Monoclinic SnTi2S6 from first principles

This crystal was derived from SnPt2Se6 (C2/m; itself a constructed crystal) by replacing Pt by Ti, then replacing Se by S.

How was it computed?
The geometry is from r2SCAN+rVV10 (our DFT code, 500 eV cutoff) under symmetry constraints. Single-point runs followed with the hybrid HSE06 (VASP) and revTPSS (VASP). Values from rVV10 (our DFT code) follow a separate relaxation.

Computing times, on virtual CPUs of a shared AMD EPYC server
Method | k-points | One run
r2SCAN+rVV10 (our DFT code) | 8×8×3 | 55 s on 1 CPU
rVV10 (our DFT code) | 8×8×3 | 39 s on 1 CPU
revTPSS (VASP) | 8×8×3 | not given
HLE17 (VASP) | 8×8×3 | not given
HSE06 (VASP) | 5×5×2 | not given
One run is the wall time to compute the 9-atom cell from scratch, at fixed geometry with those k-points, plus any analysis of its bands, orbitals and charges, which differs between methods.

The formation energy's elemental references include the S8 molecule.

What does the calculation predict?
Property | Method and value
Band gap (eV) | r2SCAN+rVV10 gives 0.63, HSE06 gives 1.16, rVV10 gives 0.41, revTPSS gives 0.47
Formation energy (eV/atom) | r2SCAN+rVV10 gives −1.219, rVV10 gives −1.083
Volume per atom (Å³) | r2SCAN+rVV10 gives 21.19, rVV10 gives 21.64
Bulk modulus (GPa) | rVV10 gives 38
Harmonic-mean electron mass (m_e) | r2SCAN+rVV10 gives 0.714, rVV10 gives 0.761, revTPSS gives 0.691
Shear modulus (GPa) | rVV10 gives 17

In r2SCAN+rVV10 the gap is indirect; the valence edge is mainly S p; the conduction edge is mainly Ti d and S p. Local-orbital LDA in the program SIESTA disagrees on the band gap, giving 0.07 eV.

What is known of its stability?
At 0 K, r2SCAN+rVV10 finds no imaginary vibration at the zone centre.

Where are the atoms?
Monoclinic, C2/m (No. 12), with a = 12.034 Å, b = 3.503 Å, c = 10.059 Å, β = 115.9°
S 4i (0.0057, 0, 0.2634), 4i (0.3179, 0, 0.4092), 4i (0.6664, 0, 0.0973)
Sn 2a (0, 0, 0)
Ti 4i (0.3409, 0, 0.6526)

Ti has 6 S at 2.34 to 2.56 Å; Sn has 6 S at 2.51 to 2.62 Å.